Relaxed structures from a DFT study of CH3C(CH3)NH adsorbed on Si-terminated TaSi2(10-12)

They can include metastable forms and reference structures, such as a clean host or a free molecule. Learned potentials proposed many of the starting structures, and made any amorphous part.

A slab (C3H7NSi60Ta27), relaxed in rev-vdW-DF2 with the first 45 atoms held:
98
Lattice="14.3049 0 0 -4.6427 10.6756 0 0 0 25" pbc="T T F"
Si 10.787 1.638 6
Si 6.519 2.264 6.038
Si -0.298 5.197 6
Si 9.74 5.822 6.038
Si 2.923 8.755 6
Si -1.344 9.381 6.038
Si 13.721 0.529 6.488
Si 2.636 4.087 6.488
Si 5.857 7.646 6.488
Ta 8.317 0.564 6.88
Si 4.068 1.101 6.86
Ta 11.538 4.123 6.88
Si 7.289 4.66 6.86
Ta 0.454 7.681 6.88
Si 10.509 8.218 6.86
Ta 0.257 3.004 7.31
Ta 3.478 6.563 7.31
Ta 6.698 10.121 7.31
Ta 1.67 0.107 7.74
Ta 4.891 3.665 7.74
Ta 8.112 7.224 7.74
Si 9.069 3.049 7.759
Si -2.015 6.607 7.759
Si 1.205 10.166 7.759
Si 12.182 1.921 8.132
Si 1.098 5.48 8.132
Si 4.319 9.038 8.132
Si 6.761 2.045 8.581
Si 2.493 2.671 8.62
Si 9.981 5.604 8.581
Si 5.714 6.229 8.62
Si -1.103 9.162 8.581
Si 8.935 9.788 8.62
Si 9.695 0.936 9.069
Si -1.389 4.494 9.069
Si 1.831 8.053 9.069
Si 0.042 1.508 9.442
Si 3.263 5.067 9.442
Si 6.483 8.625 9.442
Ta 4.291 0.971 9.461
Ta 7.512 4.53 9.461
Ta 10.733 8.088 9.461
Ta 10.536 3.411 9.891
Ta -0.548 6.97 9.891
Ta 2.672 10.528 9.891
Ta 11.952 0.509 10.294
Si 5.034 3.435 10.293
Ta 0.859 4.069 10.291
Ta 4.092 7.62 10.325
Si -2.814 10.558 10.306
Si 8.281 7.008 10.356
Si 8.19 2.318 10.68
Si 11.4 5.875 10.687
Si 0.318 9.437 10.696
Si 2.699 2.462 11.249
Si 12.772 3.075 11.16
Si 6.008 6.025 11.153
Si 1.703 6.618 11.164
Si 9.179 9.607 11.245
Si 4.927 10.171 11.152
Si 5.637 1.329 11.713
Si 8.834 4.938 11.747
Si -2.218 8.461 11.707
Ta 0.294 1.427 12.025
Ta 3.549 4.957 12.063
Ta 6.77 8.512 12.078
Si 10.389 1.938 12.19
Si -0.686 5.487 12.205
Si 2.515 9.056 12.186
Ta 3.314 0.224 12.374
Ta 6.505 3.726 12.351
Ta 9.75 7.392 12.455
Ta 7.912 0.898 12.813
Ta 11.118 4.484 12.832
Ta 0.05 8.024 12.837
Si 12.17 0.355 12.92
Si 1.148 3.859 12.928
Si 4.372 7.418 12.966
Si 4.126 2.606 13.241
Si -3.633 9.819 13.244
Si 12.825 2.729 13.573
Si 8.839 3.268 13.59
Si 6.22 5.924 13.573
Si 1.775 6.291 13.579
Si -2.223 6.879 13.626
Si 4.937 9.816 13.569
Si 0.999 10.416 13.621
N 8.024 7.835 13.829
H 8.313 8.672 14.352
C 7.359 6.92 14.822
H 9.028 5.507 14.915
H 5.757 8.329 15.404
C 8.366 6.071 15.586
C 6.557 7.719 15.849
H 7.859 5.354 16.249
H 9.008 6.725 16.206
H 7.232 8.4 16.399
H 6.094 7.043 16.584

A slab (C3H7NSi60Ta27), relaxed in rev-vdW-DF2 with the first 45 atoms held:
98
Lattice="14.3049 0 0 -4.6427 10.6756 0 0 0 25" pbc="T T F"
Si 10.787 1.638 6
Si 6.519 2.264 6.038
Si -0.298 5.197 6
Si 9.74 5.822 6.038
Si 2.923 8.755 6
Si -1.344 9.381 6.038
Si 13.721 0.529 6.488
Si 2.636 4.087 6.488
Si 5.857 7.646 6.488
Ta 8.317 0.564 6.88
Si 4.068 1.101 6.86
Ta 11.538 4.123 6.88
Si 7.289 4.66 6.86
Ta 0.454 7.681 6.88
Si 10.509 8.218 6.86
Ta 0.257 3.004 7.31
Ta 3.478 6.563 7.31
Ta 6.698 10.121 7.31
Ta 1.67 0.107 7.74
Ta 4.891 3.665 7.74
Ta 8.112 7.224 7.74
Si 9.069 3.049 7.759
Si -2.015 6.607 7.759
Si 1.205 10.166 7.759
Si 12.182 1.921 8.132
Si 1.098 5.48 8.132
Si 4.319 9.038 8.132
Si 6.761 2.045 8.581
Si 2.493 2.671 8.62
Si 9.981 5.604 8.581
Si 5.714 6.229 8.62
Si -1.103 9.162 8.581
Si 8.935 9.788 8.62
Si 9.695 0.936 9.069
Si -1.389 4.494 9.069
Si 1.831 8.053 9.069
Si 0.042 1.508 9.442
Si 3.263 5.067 9.442
Si 6.483 8.625 9.442
Ta 4.291 0.971 9.461
Ta 7.512 4.53 9.461
Ta 10.733 8.088 9.461
Ta 10.536 3.411 9.891
Ta -0.548 6.97 9.891
Ta 2.672 10.528 9.891
Ta 11.948 0.516 10.302
Si 5.059 3.444 10.312
Ta 0.871 4.077 10.306
Si 8.267 7 10.309
Ta 4.087 7.625 10.289
Si -2.822 10.559 10.307
Si 8.182 2.325 10.691
Si 11.402 5.887 10.694
Si 0.317 9.442 10.688
Si 12.775 3.094 11.175
Si 1.687 6.645 11.17
Si 9.141 9.574 11.237
Si 4.923 10.195 11.174
Si 2.686 2.445 11.257
Si 5.925 6.017 11.257
Si 8.872 4.926 11.718
Si -2.219 8.489 11.712
Si 5.638 1.336 11.775
Ta 0.274 1.414 12.019
Ta 3.491 4.988 12.014
Ta 6.734 8.518 12.026
Si 10.418 1.921 12.205
Si -0.694 5.487 12.224
Si 2.557 9.038 12.203
Ta 3.308 0.221 12.403
Ta 6.561 3.784 12.384
Ta 9.769 7.352 12.377
Ta 7.944 0.912 12.821
Ta 11.135 4.484 12.838
Ta 0.055 8.051 12.821
Si 12.224 0.257 12.947
Si 1.101 3.838 12.944
Si 4.337 7.382 12.925
Si 4.191 2.785 13.175
Si 7.365 6.222 13.248
Si -3.774 9.79 13.246
Si 12.725 2.624 13.575
Si 8.885 3.292 13.606
Si 1.683 6.228 13.583
Si -2.202 6.893 13.628
Si 4.895 9.739 13.576
Si 0.988 10.444 13.721
N 3.62 1.478 14.326
H 2.779 1.716 14.873
C 4.671 0.784 15.165
H 5.993 2.522 15.352
H -1.293 9.751 15.529
C 5.49 1.773 15.984
C -0.674 10.468 16.088
H 6.272 1.244 16.551
H 4.844 2.308 16.704
H 0.062 9.897 16.673
H 3.321 0.337 16.801

A slab (C3H7NSi60Ta27), relaxed in rev-vdW-DF2 with the first 45 atoms held:
98
Lattice="14.3049 0 0 -4.6427 10.6756 0 0 0 25" pbc="T T F"
Si 10.787 1.638 6
Si 6.519 2.264 6.038
Si -0.298 5.197 6
Si 9.74 5.822 6.038
Si 2.923 8.755 6
Si -1.344 9.381 6.038
Si 13.721 0.529 6.488
Si 2.636 4.087 6.488
Si 5.857 7.646 6.488
Ta 8.317 0.564 6.88
Si 4.068 1.101 6.86
Ta 11.538 4.123 6.88
Si 7.289 4.66 6.86
Ta 0.454 7.681 6.88
Si 10.509 8.218 6.86
Ta 0.257 3.004 7.31
Ta 3.478 6.563 7.31
Ta 6.698 10.121 7.31
Ta 1.67 0.107 7.74
Ta 4.891 3.665 7.74
Ta 8.112 7.224 7.74
Si 9.069 3.049 7.759
Si -2.015 6.607 7.759
Si 1.205 10.166 7.759
Si 12.182 1.921 8.132
Si 1.098 5.48 8.132
Si 4.319 9.038 8.132
Si 6.761 2.045 8.581
Si 2.493 2.671 8.62
Si 9.981 5.604 8.581
Si 5.714 6.229 8.62
Si -1.103 9.162 8.581
Si 8.935 9.788 8.62
Si 9.695 0.936 9.069
Si -1.389 4.494 9.069
Si 1.831 8.053 9.069
Si 0.042 1.508 9.442
Si 3.263 5.067 9.442
Si 6.483 8.625 9.442
Ta 4.291 0.971 9.461
Ta 7.512 4.53 9.461
Ta 10.733 8.088 9.461
Ta 10.536 3.411 9.891
Ta -0.548 6.97 9.891
Ta 2.672 10.528 9.891
Ta 11.96 0.509 10.302
Si 5.052 3.445 10.308
Ta 0.864 4.071 10.289
Si 8.265 7 10.3
Ta 4.085 7.632 10.302
Si -2.807 10.567 10.31
Si 8.183 2.322 10.692
Si 11.397 5.883 10.69
Si 0.316 9.433 10.694
Si 2.71 2.469 11.245
Si 12.77 3.076 11.155
Si 5.923 6.016 11.245
Si 1.7 6.647 11.18
Si 4.915 10.203 11.174
Si 9.142 9.558 11.339
Si 5.664 1.37 11.705
Si 8.874 4.919 11.701
Si -2.255 8.463 11.78
Ta 0.288 1.442 12.005
Ta 3.516 4.969 12.029
Ta 6.724 8.524 12.024
Si 10.38 1.921 12.206
Si -0.648 5.454 12.158
Si 2.546 9.036 12.211
Ta 3.355 0.242 12.357
Ta 6.561 3.788 12.376
Ta 9.767 7.293 12.435
Ta 7.915 0.924 12.841
Ta 11.151 4.482 12.822
Ta 0.043 8.026 12.844
Si 12.177 0.309 12.928
Si 1.144 3.828 12.922
Si 4.358 7.383 12.948
Si 4.156 2.666 13.238
Si 7.326 6.215 13.25
Si -3.628 9.982 13.26
Si 12.831 2.708 13.571
Si 8.892 3.333 13.63
Si 1.671 6.201 13.585
Si 4.887 9.756 13.581
Si 1.012 10.418 13.602
Si -2.234 6.837 13.732
N 10.56 7.637 14.54
H 8.286 8.985 15.036
C -3.83 9.068 14.977
H 10.199 7 15.264
H -1.705 9.249 15.496
C 9.131 9.304 15.662
C -2.695 9.437 15.936
H 8.996 10.369 15.907
H -2.751 10.502 16.208
H 9.096 8.736 16.61
H -2.781 8.838 16.861

A slab (C3H7NSi60Ta27), relaxed in rev-vdW-DF2 with the first 45 atoms held:
98
Lattice="14.3049 0 0 -4.6427 10.6756 0 0 0 25" pbc="T T F"
Si 10.787 1.638 6
Si 6.519 2.264 6.038
Si -0.298 5.197 6
Si 9.74 5.822 6.038
Si 2.923 8.755 6
Si -1.344 9.381 6.038
Si 13.721 0.529 6.488
Si 2.636 4.087 6.488
Si 5.857 7.646 6.488
Ta 8.317 0.564 6.88
Si 4.068 1.101 6.86
Ta 11.538 4.123 6.88
Si 7.289 4.66 6.86
Ta 0.454 7.681 6.88
Si 10.509 8.218 6.86
Ta 0.257 3.004 7.31
Ta 3.478 6.563 7.31
Ta 6.698 10.121 7.31
Ta 1.67 0.107 7.74
Ta 4.891 3.665 7.74
Ta 8.112 7.224 7.74
Si 9.069 3.049 7.759
Si -2.015 6.607 7.759
Si 1.205 10.166 7.759
Si 12.182 1.921 8.132
Si 1.098 5.48 8.132
Si 4.319 9.038 8.132
Si 6.761 2.045 8.581
Si 2.493 2.671 8.62
Si 9.981 5.604 8.581
Si 5.714 6.229 8.62
Si -1.103 9.162 8.581
Si 8.935 9.788 8.62
Si 9.695 0.936 9.069
Si -1.389 4.494 9.069
Si 1.831 8.053 9.069
Si 0.042 1.508 9.442
Si 3.263 5.067 9.442
Si 6.483 8.625 9.442
Ta 4.291 0.971 9.461
Ta 7.512 4.53 9.461
Ta 10.733 8.088 9.461
Ta 10.536 3.411 9.891
Ta -0.548 6.97 9.891
Ta 2.672 10.528 9.891
Ta 11.945 0.53 10.318
Si 5.05 3.441 10.307
Ta 0.864 4.049 10.311
Si 8.274 7.01 10.306
Ta 4.086 7.637 10.297
Si -2.83 10.571 10.325
Si 8.174 2.324 10.694
Si 11.384 5.889 10.684
Si 0.322 9.437 10.69
Si 2.726 2.448 11.245
Si 5.93 6.025 11.243
Si 1.694 6.637 11.166
Si 4.913 10.197 11.161
Si 12.777 3.093 11.253
Si 9.145 9.596 11.266
Si 5.65 1.363 11.716
Si 8.849 4.932 11.71
Si -2.213 8.47 11.698
Ta 0.293 1.424 12.025
Ta 3.533 4.98 12.02
Ta 6.726 8.539 12.035
Si 10.336 1.915 12.148
Si -0.735 5.489 12.228
Si 2.538 9.065 12.19
Ta 3.349 0.21 12.38
Ta 6.534 3.792 12.385
Ta 9.764 7.357 12.381
Ta 7.909 0.917 12.839
Ta 11.093 4.484 12.809
Ta 0.047 8.052 12.841
Si 1.225 4.165 12.916
Si 4.348 7.455 12.924
Si 12.209 0.318 12.968
Si 4.184 2.667 13.249
Si 7.358 6.237 13.231
Si -3.674 9.776 13.232
Si 8.85 3.317 13.613
Si 1.969 6.526 13.598
Si -2.223 6.875 13.638
Si 4.984 9.865 13.577
Si 1.008 10.434 13.63
Si 12.516 2.574 13.765
N 0.843 2.669 13.907
H 1.73 2.297 14.302
C -0.238 2.696 14.96
H -0.358 4.879 15.172
H -0.163 0.533 15.327
C -0.209 3.978 15.786
C -0.094 1.486 15.873
H 0.756 4.072 16.316
H 0.885 1.51 16.387
H -1.012 3.959 16.538
H 13.426 1.5 16.643
